Relaxed structures: Imm2 Cu2SnTe3(010) on Fm-3m ZrN(100)

5 cells of Cu2SnTe3(010) on 12 of ZrN(100), with [10-1] along [01-3]; the film is strained by −0.1% and −4.1% in the plane and +2.3% along its normal. The learned potential PET-MAD placed the film on the substrate, for up to three pairs of terminations. DFT then relaxed up to 6 Å on each side of the interface, with the rest of the substrate held and the rest of the film rigid, and the same atoms of each slab alone.

The interface (20 Cu, 72 N, 10 Sn, 30 Te and 72 Zr atoms), relaxed in r2SCAN+rVV10:
204
Lattice="3.2387 6.4773 0 -16.1933 6.4773 0 0 0 40.32" pbc="T T F"
N -6.473 3.24 7.044
N -3.234 3.24 7.044
N 0.004 3.24 7.044
N -16.189 6.478 7.044
N -12.95 6.478 7.044
N -9.712 6.478 7.044
N -6.473 6.478 7.044
N -3.234 6.478 7.044
N 0.004 6.478 7.044
N -12.95 9.717 7.044
N -9.712 9.717 7.044
N -6.473 9.717 7.044
Zr -1.618 1.62 7.248
Zr -11.334 4.858 7.248
Zr -8.095 4.858 7.248
Zr -4.857 4.858 7.248
Zr -1.618 4.858 7.248
Zr 1.621 4.858 7.248
Zr -14.573 8.097 7.248
Zr -11.334 8.097 7.248
Zr -8.095 8.097 7.248
Zr -4.856 8.097 7.248
Zr -1.618 8.097 7.248
Zr -11.334 11.336 7.248
N -1.617 1.619 9.399
Zr -6.478 3.237 9.432
Zr -3.239 3.238 9.432
Zr 0 3.237 9.432
N -11.333 4.857 9.399
N -8.095 4.857 9.399
N -4.856 4.857 9.399
N -1.617 4.857 9.399
N 1.621 4.857 9.399
Zr -12.955 6.476 9.432
Zr -9.716 6.476 9.432
Zr -6.478 6.476 9.432
Zr -3.239 6.476 9.432
Zr 0 6.476 9.432
Zr 3.238 6.476 9.432
N -14.572 8.096 9.399
N -11.333 8.096 9.399
N -8.095 8.096 9.399
N -4.856 8.096 9.399
N -1.617 8.096 9.399
Zr -12.955 9.715 9.432
Zr -9.716 9.715 9.432
Zr -6.478 9.715 9.432
N -11.333 11.335 9.399
N 0 0 11.709
Zr -1.619 1.619 11.709
N -6.477 3.239 11.709
N -3.239 3.239 11.709
N 0 3.239 11.709
Zr -11.335 4.858 11.709
Zr -8.097 4.858 11.709
Zr -4.858 4.858 11.709
Zr -1.619 4.858 11.709
Zr 1.619 4.858 11.709
N -12.955 6.477 11.709
N -9.716 6.477 11.709
N -6.477 6.477 11.709
N -3.239 6.477 11.709
N 0 6.477 11.709
Zr -14.574 8.097 11.709
Zr -11.335 8.097 11.709
Zr -8.097 8.097 11.709
Zr -4.858 8.097 11.709
Zr -1.619 8.097 11.709
N -12.955 9.716 11.709
N -9.716 9.716 11.709
N -6.477 9.716 11.709
Zr -11.335 11.335 11.709
Zr 0 0 13.999
N -1.619 1.619 13.999
Zr -6.477 3.239 13.999
Zr -3.239 3.239 13.999
Zr 0 3.239 13.999
N -11.335 4.858 13.999
N -8.097 4.858 13.999
N -4.858 4.858 13.999
N -1.619 4.858 13.999
N 1.619 4.858 13.999
Zr -12.955 6.477 13.999
Zr -9.716 6.477 13.999
Zr -6.477 6.477 13.999
Zr -3.239 6.477 13.999
Zr 0 6.477 13.999
N -14.574 8.097 13.999
N -11.335 8.097 13.999
N -8.097 8.097 13.999
N -4.858 8.097 13.999
N -1.619 8.097 13.999
Zr -12.955 9.716 13.999
Zr -9.716 9.716 13.999
Zr -6.477 9.716 13.999
N -11.335 11.335 13.999
Zr -1.62 1.605 16.279
Zr -4.861 4.846 16.267
Zr -11.314 4.868 16.271
Zr -8.094 4.864 16.261
Zr -1.625 4.864 16.279
Zr 1.62 4.87 16.271
Zr -14.556 8.092 16.279
Zr -11.343 8.104 16.268
Zr -8.074 8.088 16.273
Zr -4.859 8.092 16.258
Zr -1.635 8.095 16.266
N -9.702 9.722 16.348
Zr -11.332 11.347 16.275
N -6.482 3.235 16.36
N -3.237 3.231 16.373
N 0.001 3.236 16.358
N -16.183 6.482 16.378
N -12.945 6.479 16.357
N -9.707 6.491 16.373
N -6.47 6.472 16.368
N -3.243 6.472 16.352
N -0.01 6.477 16.372
N -12.952 9.722 16.365
N -6.475 9.715 16.358
N -4.872 4.765 18.445
N -8.08 4.946 18.409
N -4.865 8.087 18.429
N -1.567 1.613 18.509
Zr 0.006 3.241 18.511
N -11.311 4.836 18.527
N 1.55 4.891 18.459
N -11.311 8.144 18.516
N -1.683 8.102 18.52
Zr -9.705 9.728 18.496
N -11.256 11.35 18.497
Zr -6.511 3.23 18.591
Zr -3.258 3.226 18.592
N -1.615 4.851 18.602
Zr -12.928 6.488 18.596
Zr -9.701 6.473 18.585
Zr -6.434 6.461 18.62
Zr -3.239 6.475 18.602
Zr -0.007 6.503 18.603
N -14.567 8.091 18.599
N -8.071 8.097 18.621
Zr -12.946 9.727 18.626
Zr -6.465 9.712 18.609
Zr -12.939 12.921 18.596
Te -8.177 3.675 21.12
Te -4.625 6.186 21.189
Te -13.172 10.984 21.236
Te -3.11 1.563 21.418
Te -11.785 6.721 21.486
Cu -9.578 5.601 21.922
Cu 2.217 6.762 22.111
Cu -3.673 4.031 22.23
Cu -11.684 9.181 22.18
Cu -5.205 8.171 22.627
Sn 1.044 3.376 23.864
Sn -7.515 8.417 23.89
Sn -5.859 4.394 23.951
Sn -13.248 5.912 24.035
Te -1.82 4.273 24.135
Sn -1.129 7.041 24.058
Te -10.297 9.559 24.241
Te 0.283 0.566 24.282
Te -8.504 5.734 24.284
Te -3.643 8.253 24.61
Cu -9.832 5.16 26.425
Cu -11.748 9.055 26.367
Te -2.956 1.25 26.475
Cu -2.752 3.783 26.487
Cu 2.405 6.353 26.518
Te -11.968 6.523 26.487
Te -13.982 10.3 26.467
Te -4.914 5.106 26.551
Te -6.859 9.116 26.555
Cu -4.872 7.601 26.745
Te -1.269 4.524 28.431
Te -8.394 5.82 28.431
Te -15.519 7.115 28.431
Te -3.212 8.411 28.431
Te -10.337 9.706 28.431
Cu 0.867 3.163 28.543
Cu -6.258 4.458 28.543
Cu -13.383 5.754 28.543
Cu -1.076 7.049 28.543
Cu -8.201 8.345 28.543
Sn -2.527 3.89 30.845
Te -5.132 5.019 30.771
Sn -9.652 5.185 30.845
Te -12.257 6.315 30.771
Sn 2.655 6.481 30.845
Te 0.05 7.61 30.771
Sn -4.47 7.776 30.845
Te -7.075 8.906 30.771
Sn -11.595 9.072 30.845
Te -14.2 10.201 30.771
Cu 0.452 2.941 32.601
Cu -6.673 4.237 32.601
Cu -13.799 5.532 32.601
Cu -1.492 6.828 32.601
Cu -8.617 8.123 32.601
Te -1.454 4.419 33.317
Te -8.579 5.715 33.317
Te -15.704 7.01 33.317
Te -3.397 8.306 33.317
Te -10.523 9.601 33.317

The strained slab of Imm2 Cu2SnTe3(010) alone (20 Cu, 10 Sn and 30 Te atoms), relaxed in r2SCAN+rVV10:
60
Lattice="3.2387 6.4773 0 -16.1933 6.4773 0 0 0 25.6" pbc="T T F"
Te -3.043 1.221 6.967
Te -4.987 5.108 6.967
Te -12.11 6.403 6.966
Te -6.929 8.994 6.966
Te -14.054 10.289 6.966
Cu -3.087 3.626 7.712
Cu -10.21 4.921 7.711
Cu 2.096 6.217 7.712
Cu -5.029 7.513 7.713
Cu -12.153 8.807 7.711
Sn 1.055 3.28 9.429
Sn -6.07 4.574 9.428
Sn -13.194 5.869 9.427
Sn -0.888 7.165 9.428
Sn -8.012 8.461 9.428
Te -1.55 4.407 9.554
Te -8.674 5.703 9.553
Te -15.798 6.998 9.553
Te -3.492 8.293 9.554
Te -10.617 9.589 9.553
Te -2.875 1.321 11.841
Cu -2.676 3.849 11.787
Cu -9.801 5.144 11.787
Te -4.818 5.207 11.841
Cu 2.507 6.44 11.787
Te -11.943 6.502 11.841
Cu -4.619 7.735 11.787
Cu -11.744 9.031 11.787
Te -6.761 9.093 11.841
Te -13.886 10.389 11.842
Te -1.232 4.563 13.748
Te -8.358 5.859 13.748
Te -15.483 7.154 13.748
Te -3.176 8.449 13.748
Te -10.301 9.745 13.748
Cu 0.903 3.201 13.86
Cu -6.222 4.497 13.86
Cu -13.347 5.792 13.86
Cu -1.04 7.088 13.86
Cu -8.165 8.383 13.86
Te -5.096 5.058 16.088
Te -12.221 6.353 16.088
Te 0.086 7.649 16.088
Te -7.039 8.944 16.088
Te -14.164 10.24 16.088
Sn -2.491 3.928 16.162
Sn -9.616 5.224 16.162
Sn 2.691 6.519 16.162
Sn -4.434 7.815 16.162
Sn -11.559 9.11 16.162
Cu 0.488 2.98 17.918
Cu -6.637 4.275 17.918
Cu -13.762 5.571 17.918
Cu -1.456 6.866 17.918
Cu -8.581 8.162 17.918
Te -1.418 4.458 18.634
Te -8.543 5.753 18.634
Te -15.668 7.049 18.634
Te -3.361 8.344 18.634
Te -10.486 9.64 18.634
